Relaxed surfaces of Ba16Hf8S35 (C2)

Miller indices refer to the conventional cell with roughly a = 132.6 Å, b = 4.9 Å, c = 4.9 Å, beta = 89.1°. A slab's termination, or an adsorbate's site, needn't be the most stable one. Unless it was free, the lattice is the bulk crystal's, which may come from another functional.

A (100) slab (16 Ba, 8 Hf and 35 S atoms), relaxed in r2SCAN+rVV10 with the first 50 atoms held:
59
Lattice="4.9031 0 0 0 4.9224 0 0 0 79.8141" pbc="T T F"
Ba 3.175 2.377 11.994
S 0.721 2.446 14.222
Hf 0.718 4.903 14.192
S 3.172 4.868 14.198
Ba 3.173 2.436 16.468
S 0.726 0.015 16.774
S 3.178 2.463 19.535
Ba 0.726 0 19.849
S 3.178 0.001 22.094
S 0.726 2.462 22.095
Hf 3.178 2.462 22.096
Ba 0.726 0.001 24.336
S 3.178 2.462 24.656
S 0.725 0.001 27.411
Ba 3.177 2.463 27.731
Hf 0.725 0.002 29.972
S 3.177 0.002 29.972
S 0.725 2.463 29.972
Ba 3.176 2.463 32.214
S 0.725 0.002 32.533
S 3.175 2.463 35.289
Ba 0.724 0.002 35.608
S 3.175 0.002 37.85
S 0.724 2.464 37.85
Hf 3.175 2.463 37.85
Ba 0.723 0.002 40.092
S 3.175 2.463 40.411
S 0.721 0.002 43.167
Ba 3.172 2.464 43.486
Hf 0.72 0.002 45.728
S 3.172 0.002 45.728
S 0.72 2.463 45.728
Ba 3.172 2.463 47.97
S 0.72 0.002 48.289
S 3.171 2.463 51.045
Ba 0.719 0.002 51.364
S 3.17 0.002 53.606
S 0.719 2.463 53.606
Hf 3.17 2.463 53.606
Ba 0.719 0.002 55.847
S 3.17 2.463 56.167
S 0.717 0.001 58.923
Ba 3.169 2.462 59.243
Hf 0.717 0.001 61.482
S 3.169 0 61.484
S 0.718 2.462 61.484
Ba 3.169 2.461 63.729
S 0.717 0.002 64.043
S 3.17 2.477 66.805
Ba 0.722 4.897 67.11
S 1.529 0.093 8.142
S 4.839 3.801 8.407
S 3.179 4.698 9.573
S 0.714 0.038 11.674
S 0.72 2.445 69.363
Hf 3.171 2.456 69.409
S 3.172 4.918 69.365
Ba 0.72 4.912 71.534
S 3.17 2.465 71.934

A (001) slab (48 Ba, 24 Hf and 105 S atoms), relaxed in r2SCAN+rVV10 with the first 59 atoms held:
177
Lattice="4.9224 0 0 -2.4612 66.296 0 0 0 28.9583" pbc="T T F"
Ba 2.377 3.226 12.802
S -0.055 5.43 12.833
S 4.396 0.62 12.915
Ba 2.436 7.7 12.868
S 2.463 10.766 12.92
S 0.001 13.325 12.959
Hf 2.462 13.327 12.959
S 2.462 15.886 12.998
Ba 2.463 18.961 13.043
S 0.002 21.202 13.077
Ba 2.463 23.444 13.111
S 2.463 26.519 13.157
S 0.002 29.079 13.195
Hf 2.463 29.079 13.195
S 2.463 31.639 13.234
Ba 2.464 34.714 13.278
S 0.002 36.956 13.312
Ba 2.463 39.198 13.346
S 2.463 42.273 13.391
S 0.002 44.833 13.43
Hf 2.463 44.833 13.43
S 2.463 47.394 13.469
Ba 2.462 50.469 13.514
S 0 52.71 13.548
Ba 2.461 54.955 13.583
S 2.477 58.03 13.63
S -0.015 60.582 13.673
Hf 2.442 60.611 13.677
S 2.524 63.139 13.697
S 0.791 66.147 14.479
S 0.063 2.859 15.261
Hf -0.019 5.386 15.282
S 2.446 5.416 15.285
S 0.015 7.968 15.328
Ba 0 11.043 15.376
S 2.462 13.288 15.41
Ba 0.001 15.529 15.444
S 0.001 18.604 15.49
Hf 0.002 21.165 15.528
S 2.463 21.165 15.528
S 0.002 23.725 15.567
Ba 0.002 26.8 15.613
S 2.464 29.042 15.647
Ba 0.002 31.283 15.68
S 0.002 34.358 15.725
Hf 0.002 36.919 15.763
S 2.463 36.919 15.763
S 0.002 39.479 15.802
Ba 0.002 42.554 15.847
S 2.463 44.796 15.881
Ba 0.002 47.037 15.915
S 0.001 50.112 15.961
Hf 0.001 52.671 16
S 2.462 52.673 16
S 0.002 55.232 16.039
S 1.935 65.378 16.043
Ba -0.025 58.298 16.09
S 2.407 60.568 16.125
Ba -0.084 62.772 16.156
S -0.005 13.391 7.725
S -0.048 5.409 7.793
S 0.001 21.272 8.01
S 0.002 29.154 7.965
S 4.353 0.483 8.11
Hf 2.457 13.361 8.122
S 2.454 10.846 8.229
S 0.002 37.025 8.245
S 0.001 44.893 8.197
Ba 2.431 7.757 8.303
S 2.457 15.906 8.308
Hf 2.463 29.146 8.359
S -0.042 60.503 8.43
Ba 2.362 2.923 8.504
Ba 2.461 18.928 8.478
Ba 2.462 23.585 8.546
S 2.463 26.614 8.477
S -0.003 52.737 8.484
S 2.463 31.676 8.552
Hf 2.462 44.893 8.592
Ba 2.463 34.696 8.713
S 2.462 42.358 8.715
Ba 2.463 39.34 8.779
S 2.462 47.414 8.78
Hf 2.412 60.563 8.829
S 2.448 62.964 8.896
Ba 2.459 50.434 8.955
Ba 2.453 55.028 9
S 2.435 58.018 8.986
S 0.775 66.141 9.658
Hf -0.045 5.429 10.245
S 2.422 5.467 10.447
S -0.023 8.029 10.383
Ba -0.008 11.135 10.397
S -0.013 2.946 10.528
S 2.458 13.349 10.493
Ba -0.003 15.537 10.452
Hf 0.001 21.232 10.491
S 0 18.674 10.555
S 0.001 23.792 10.63
Ba 0.002 26.92 10.627
S 2.462 21.233 10.675
S 2.463 29.113 10.73
Ba 0.002 31.305 10.691
Hf 0.002 36.991 10.728
S 0.002 34.432 10.793
S 2.463 36.988 10.912
S 0.002 39.546 10.866
Ba 0.001 42.674 10.865
Ba 0 47.052 10.931
S 2.462 44.86 10.965
S -0.003 50.164 11.042
Hf -0.003 52.726 10.973
S -0.006 55.27 11.091
Ba -0.079 62.844 11.122
S 2.458 52.715 11.154
Ba -0.034 58.395 11.192
S 2.404 60.58 11.206
S 1.921 65.479 11.281
S 4.382 0.519 17.677
Ba 2.382 3.154 17.836
S -0.057 5.418 17.752
Ba 2.427 7.603 17.766
S -0.003 13.283 17.805
S 2.455 10.728 17.867
S 2.458 15.834 17.916
Hf 2.458 13.272 17.985
Ba 2.462 18.946 18.028
S 0.001 21.138 17.994
S 0.002 29.01 18.047
Ba 2.462 23.324 18.094
S 2.463 26.452 18.093
Hf 2.463 29.007 18.23
S 2.463 31.566 18.166
S 0.002 36.885 18.228
Ba 2.463 34.693 18.267
Ba 2.463 39.078 18.331
S 2.462 42.205 18.328
S 0.001 44.765 18.283
S 2.461 47.323 18.403
S 2.448 63.052 18.431
Hf 2.462 44.766 18.467
Ba 2.458 50.461 18.506
S -0.004 52.648 18.465
S -0.04 60.531 18.511
Ba 2.453 54.863 18.561
S 2.438 57.969 18.575
Hf 2.416 60.569 18.713
S 0.775 66.152 19.301
S -0.026 7.98 19.973
Ba -0.008 10.97 19.958
Ba -0.003 15.564 20.003
S -0.013 3.034 20.063
Hf -0.05 5.435 20.129
S 0 18.584 20.178
S 0.001 23.639 20.243
Ba 0.002 26.658 20.179
Ba 0.002 31.302 20.245
Hf 0.001 21.104 20.366
S 0.002 34.322 20.406
Ba 0.001 42.413 20.412
S 2.419 5.495 20.529
S 2.458 13.261 20.474
S 0.002 39.384 20.481
Ba 0 47.07 20.48
Ba -0.1 63.075 20.455
Hf 0.002 36.852 20.6
S 2.463 28.973 20.713
S -0.005 50.091 20.65
S -0.007 55.151 20.73
Ba -0.03 58.241 20.655
S 2.462 21.105 20.761
Hf -0.005 52.637 20.836
S 1.892 65.515 20.848
S 2.462 44.726 20.948
S 2.463 36.844 20.994
S 2.456 52.607 21.233
S 2.413 60.589 21.166
